Relaxed crystal structures

Tl6TeO6 (R-3), relaxed in r2SCAN:
{"group": "R-3", "cell": {"a": 9.644, "c": 9.438}, "sites": [["Tl", "18f", 0.051, 0.2364, 0.6708], ["Te", "3a", 0, 0, 0], ["O", "18f", 0.1656, 0.1656, 0.8812]]}

Na2Mo3Te3O16 (C2), relaxed in r2SCAN:
{"group": "C2", "cell": {"a": 10.384, "b": 11.286, "c": 7.302, "beta": 127.89}, "sites": [["Na", "2a", 0, 0, 0], ["Na", "2b", 0, 0.399, 0.5], ["Mo", "2a", 0, 0.4962, 0], ["Mo", "4c", 0.227, 0.6572, 0.4794], ["Te", "2b", 0, 0.9079, 0.5], ["Te", "4c", 0.2194, 0.7455, 1.0006], ["O", "4c", 0.0274, 0.6505, 0.8389], ["O", "4c", 0.0529, 0.4028, 0.8673], ["O", "4c", 0.0629, 0.1596, 0.3244], ["O", "4c", 0.0978, 0.8864, 0.8428], ["O", "4c", 0.1621, 0.7941, 0.5692], ["O", "4c", 0.1871, 0.5541, 0.6125], ["O", "4c", 0.2153, 0.5433, 0.2642], ["O", "4c", 0.2416, 0.7849, 0.2656]]}
